Relaxed surfaces of CaC2N2Se2 (C2/c)

Miller indices refer to the conventional cell with roughly a = 10.2 Å, b = 6.6 Å, c = 8.1 Å, beta = 89.7°. A slab's termination, or an adsorbate's site, needn't be the most stable one. Unless it was free, the lattice is the bulk crystal's, which may come from another functional.

A (100) slab (12 C, 6 Ca, 12 N and 12 Se atoms), relaxed in r2SCAN with the first 18 atoms held:
42
Lattice="6.5463 0 0 0 7.9711 0 0 0 29.5756" pbc="T T F"
Se 2.87 1.3 11.665
Se 3.677 5.285 11.665
Se 6.143 2.489 12.71
Se 0.404 6.475 12.71
C 0.998 3.078 13.631
C 5.549 7.064 13.631
N 1.936 3.459 14.218
N 4.61 7.445 14.218
Ca 3.86 1.875 14.788
Ca 2.686 5.86 14.788
N 1.936 0.29 15.358
N 4.61 4.276 15.358
C 0.998 0.672 15.944
C 5.549 4.657 15.944
Se 6.143 1.26 16.866
Se 0.404 5.246 16.866
Se 2.87 2.45 17.91
Se 3.677 6.436 17.91
Se 2.896 2.484 7.515
Se 3.651 6.469 7.515
C 4.329 3.071 8.352
C 2.218 7.057 8.352
N 5.334 3.456 8.851
N 1.212 7.441 8.851
Ca 0.63 1.92 9.645
Ca 5.917 5.906 9.645
N 5.244 0.359 10.191
N 1.303 4.344 10.191
C 4.281 0.729 10.757
C 2.265 4.715 10.757
C 4.281 3.02 18.819
C 2.265 7.006 18.819
N 5.244 3.391 19.385
N 1.303 7.377 19.385
Ca 0.63 1.829 19.93
Ca 5.917 5.815 19.93
N 5.334 0.294 20.725
N 1.212 4.28 20.725
C 4.329 0.678 21.223
C 2.218 4.664 21.223
Se 2.896 1.266 22.061
Se 3.651 5.252 22.061
